Relaxed structures: Fdd2 PtF4(110) on Fd-3m Si(111)

2 cells of PtF4(110) on 6 of Si(111), with [1-10] along [1-21]; the film is strained by +4.1% and −0.1% in the plane and −0.5% along its normal. The learned potential PET-MAD placed the film on the substrate, for up to three pairs of terminations. DFT then relaxed up to 6 Å on each side of the interface, with the rest of the substrate held and the rest of the film rigid, and the same atoms of each slab alone.

The interface (96 F, 6 H, 24 Pt and 96 Si atoms), relaxed in r2SCAN+rVV10:
222
Lattice="0 6.6516 0 -11.5209 0 0 0 0 60.48" pbc="T T F"
H -11.509 0.006 7.034
H -7.669 0.006 7.034
H -3.829 0.006 7.034
H -9.589 3.332 7.034
H -5.749 3.332 7.034
H -1.909 3.332 7.034
Si -11.512 0.004 8.527
Si -7.672 0.004 8.527
Si -3.832 0.004 8.527
Si -9.592 3.33 8.527
Si -5.752 3.33 8.527
Si -1.911 3.33 8.527
Si -9.593 1.111 9.284
Si -5.753 1.111 9.284
Si -1.913 1.111 9.284
Si -11.513 4.437 9.284
Si -7.673 4.437 9.284
Si -3.833 4.437 9.284
Si -9.591 1.112 11.633
Si -5.751 1.112 11.633
Si -1.911 1.112 11.633
Si -11.512 4.438 11.633
Si -7.671 4.438 11.633
Si -3.831 4.438 11.633
Si -11.511 2.22 12.412
Si -7.671 2.22 12.412
Si -3.831 2.22 12.412
Si -9.591 5.546 12.412
Si -5.751 5.546 12.412
Si -1.911 5.546 12.412
Si -7.681 2.217 14.759
Si -3.84 2.217 14.759
Si 0 2.217 14.759
Si -9.601 5.543 14.759
Si -5.76 5.543 14.759
Si -1.92 5.543 14.759
Si -7.681 0 15.543
Si -3.84 0 15.543
Si 0 0 15.543
Si -9.601 3.326 15.543
Si -5.76 3.326 15.543
Si -1.92 3.326 15.543
Si -7.681 0 17.895
Si -3.84 0 17.895
Si 0 0 17.895
Si -9.601 3.326 17.895
Si -5.76 3.326 17.895
Si -1.92 3.326 17.895
Si -9.601 1.109 18.678
Si -5.76 1.109 18.678
Si -1.92 1.109 18.678
Si -7.681 4.434 18.678
Si -3.84 4.434 18.678
Si 0 4.434 18.678
Si -9.601 1.109 21.03
Si -5.76 1.109 21.03
Si -1.92 1.109 21.03
Si -7.681 4.434 21.03
Si -3.84 4.434 21.03
Si 0 4.434 21.03
Si -7.681 2.217 21.814
Si -3.84 2.217 21.814
Si 0 2.217 21.814
Si -9.601 5.543 21.814
Si -5.76 5.543 21.814
Si -1.92 5.543 21.814
Si -7.681 2.217 24.166
Si -3.84 2.217 24.166
Si 0 2.217 24.166
Si -9.601 5.543 24.166
Si -5.76 5.543 24.166
Si -1.92 5.543 24.166
Si -7.681 0 24.95
Si -3.84 0 24.95
Si 0 0 24.95
Si -9.601 3.326 24.95
Si -5.76 3.326 24.95
Si -1.92 3.326 24.95
Si -7.71 0.003 27.308
Si -3.811 0.004 27.298
Si -9.615 3.299 27.316
Si -5.768 3.326 27.277
Si -1.895 3.307 27.295
Si -11.508 6.642 27.329
Si -5.756 1.101 28.024
Si -3.829 4.417 28.021
Si -1.896 1.109 28.144
Si -7.69 4.426 28.064
Si -0.001 4.42 28.139
Si -9.613 1.104 28.207
Si -5.746 1.125 30.349
Si -3.827 4.404 30.349
Si -7.687 4.423 30.404
Si -1.824 1.178 30.522
Si -11.508 4.343 30.509
Si -9.674 1.139 30.612
Si -5.738 5.551 31.049
Si -1.912 5.554 31.06
Si -7.654 2.204 31.192
Si -3.832 2.204 31.192
Si -9.604 5.513 31.23
Si -0.011 2.252 31.659
F -5.646 5.604 32.65
F -2.209 5.457 32.727
F -7.425 2.24 32.775
F -3.95 2.253 32.784
F -9.557 5.274 32.804
Pt -0.34 2.262 33.934
F -0.246 0.269 34.009
F -0.204 4.24 34.164
F -8.658 0.456 34.374
F -7.486 4.344 34.43
Pt -1.621 5.59 34.689
F -2.887 0.33 34.874
Pt -7.053 6.279 34.886
F -2.822 4.176 34.998
F -5.323 5.223 35.093
Pt -5.944 3.357 35.303
F -6.619 1.479 35.565
F -0.874 2.207 35.797
F -4.306 2.601 36.168
F -9.582 2.761 36.244
F -1.216 5.651 36.603
F -9.545 5.687 36.747
F -3.976 5.638 36.914
F -6.895 5.655 36.92
F -10.996 1.11 37.868
F -8.258 1.125 37.944
F -2.58 1.11 37.938
F -5.38 1.067 37.975
Pt -4.117 2.439 38.139
Pt -9.755 2.491 38.108
Pt -8.353 5.828 38.187
Pt -2.612 5.805 38.165
F -11.06 3.835 38.268
F -5.438 3.766 38.303
F -2.61 3.838 38.337
F -8.286 3.875 38.401
F -6.881 6.028 39.535
F -1.121 6.028 39.535
F -9.569 6.013 39.592
F -3.808 6.013 39.592
F -6.7 2.143 40.05
F -0.94 2.143 40.05
F -9.767 2.153 40.09
F -4.006 2.153 40.09
F -11.199 4.307 41.21
F -8.13 4.265 41.204
F -5.438 4.307 41.21
F -2.369 4.265 41.204
Pt -11.252 2.364 41.47
Pt -5.492 2.364 41.47
Pt -6.924 5.68 41.465
Pt -1.163 5.68 41.465
F -11.214 0.416 41.715
F -8.135 0.439 41.728
F -5.453 0.416 41.715
F -2.374 0.439 41.728
F -9.761 2.575 42.846
F -4.001 2.575 42.846
F -6.688 2.56 42.903
F -0.928 2.56 42.903
F -9.58 5.341 43.361
F -3.82 5.341 43.361
F -6.886 5.352 43.401
F -1.126 5.352 43.401
F -11.01 0.812 44.515
F -5.249 0.812 44.515
F -8.319 0.854 44.521
F -2.558 0.854 44.521
Pt -9.804 2.227 44.776
Pt -4.043 2.227 44.776
Pt -8.372 5.562 44.781
Pt -2.611 5.562 44.781
F -11.015 3.638 45.039
F -8.334 3.615 45.026
F -5.255 3.638 45.039
F -2.573 3.615 45.026
F -9.569 5.759 46.214
F -6.881 5.774 46.157
F -3.808 5.759 46.214
F -1.121 5.774 46.157
F -9.767 1.899 46.712
F -6.7 1.889 46.672
F -4.006 1.899 46.712
F -0.94 1.889 46.672
F -8.21 4.07 47.831
F -2.45 4.07 47.831
F -11.205 4.046 47.892
F -5.444 4.046 47.892
Pt -11.247 2.09 48.099
Pt -5.487 2.09 48.099
Pt -6.945 5.433 48.094
Pt -1.185 5.433 48.094
F -11.196 0.14 48.343
F -5.436 0.14 48.343
F -8.207 0.152 48.307
F -2.446 0.152 48.307
F -6.784 2.254 49.441
F -1.024 2.254 49.441
F -9.807 2.251 49.504
F -4.047 2.251 49.504
F -9.453 5.08 49.956
F -6.965 5.147 50.025
F -3.693 5.08 49.956
F -1.204 5.147 50.025
F -11.103 0.61 51.339
F -8.346 0.597 51.331
F -5.342 0.61 51.339
F -2.586 0.597 51.331
Pt -9.826 1.979 51.513
Pt -4.066 1.979 51.513
Pt -8.414 5.295 51.519
Pt -2.653 5.295 51.519
F -11.098 3.348 51.689
F -8.337 3.344 51.723
F -5.338 3.348 51.689
F -2.576 3.344 51.723
F -8.994 5.451 53.259
F -3.233 5.451 53.259
F -9.762 1.752 53.371
F -4.001 1.752 53.371

The strained slab of Fdd2 PtF4(110) alone (96 F and 24 Pt atoms), relaxed in r2SCAN+rVV10:
120
Lattice="0 6.6516 0 -11.5209 0 0 0 0 33.6" pbc="T T F"
F -6.728 6.14 6.614
F -0.968 6.139 6.619
F -6.442 2.42 6.936
F -0.677 2.423 6.947
F -11.127 4.519 8.271
F -8.12 4.514 8.257
F -5.364 4.519 8.264
F -2.363 4.514 8.262
Pt -11.227 2.571 8.509
Pt -5.462 2.57 8.497
Pt -6.856 5.888 8.471
Pt -1.099 5.888 8.475
F -8.117 0.624 8.642
F -2.36 0.624 8.647
F -11.142 0.618 8.703
F -5.378 0.618 8.696
F -9.739 2.736 9.891
F -3.992 2.732 9.893
F -6.575 2.797 9.969
F -0.825 2.797 9.978
F -9.627 5.59 10.48
F -6.889 5.588 10.471
F -3.868 5.591 10.482
F -1.124 5.587 10.475
F -11.063 1.085 11.597
F -8.305 1.084 11.592
F -5.297 1.087 11.594
F -2.536 1.086 11.59
Pt -9.798 2.45 11.839
Pt -4.032 2.45 11.84
Pt -8.347 5.784 11.844
Pt -2.587 5.786 11.844
F -11.064 3.813 12.092
F -8.307 3.828 12.067
F -5.294 3.816 12.091
F -2.542 3.83 12.066
F -6.873 6.006 13.213
F -1.112 6.006 13.213
F -9.56 5.991 13.27
F -3.8 5.991 13.27
F -6.691 2.121 13.727
F -0.931 2.121 13.727
F -9.758 2.131 13.768
F -3.997 2.131 13.768
F -8.121 4.243 14.881
F -2.36 4.243 14.881
F -11.19 4.285 14.887
F -5.43 4.285 14.887
Pt -11.243 2.342 15.147
Pt -5.483 2.342 15.147
Pt -6.915 5.658 15.143
Pt -1.155 5.658 15.143
F -11.205 0.394 15.392
F -8.126 0.417 15.406
F -5.445 0.394 15.392
F -2.366 0.417 15.406
F -9.753 2.553 16.524
F -3.992 2.553 16.524
F -6.68 2.538 16.581
F -0.919 2.538 16.581
F -9.572 5.319 17.038
F -3.811 5.319 17.038
F -6.878 5.33 17.078
F -1.117 5.33 17.078
F -11.001 0.79 18.192
F -8.31 0.832 18.198
F -5.241 0.79 18.192
F -2.55 0.832 18.198
Pt -9.795 2.205 18.454
Pt -4.035 2.205 18.454
Pt -8.363 5.54 18.458
Pt -2.603 5.54 18.458
F -11.006 3.616 18.717
F -8.325 3.593 18.703
F -5.246 3.616 18.717
F -2.564 3.593 18.703
F -6.873 5.752 19.835
F -1.112 5.752 19.835
F -9.56 5.737 19.891
F -3.8 5.737 19.891
F -6.691 1.866 20.349
F -0.931 1.866 20.349
F -9.758 1.877 20.39
F -3.997 1.877 20.39
F -8.202 4.048 21.509
F -2.441 4.048 21.509
F -11.196 4.024 21.569
F -5.436 4.024 21.569
Pt -11.239 2.068 21.776
Pt -5.478 2.068 21.776
Pt -6.936 5.411 21.771
Pt -1.176 5.411 21.771
F -11.188 0.118 22.021
F -8.198 0.13 21.984
F -5.427 0.118 22.021
F -2.437 0.13 21.984
F -6.775 2.232 23.119
F -1.015 2.232 23.119
F -9.799 2.229 23.182
F -4.038 2.229 23.182
F -9.445 5.058 23.634
F -3.684 5.058 23.634
F -6.956 5.125 23.703
F -1.196 5.125 23.703
F -11.094 0.588 25.016
F -8.338 0.574 25.009
F -5.334 0.588 25.016
F -2.577 0.574 25.009
Pt -9.818 1.957 25.191
Pt -4.057 1.957 25.191
Pt -8.405 5.273 25.197
Pt -2.645 5.273 25.197
F -11.089 3.325 25.366
F -8.328 3.322 25.401
F -5.329 3.325 25.366
F -2.568 3.322 25.401
F -8.985 5.429 26.937
F -3.225 5.429 26.937
F -9.753 1.73 27.048
F -3.993 1.73 27.048
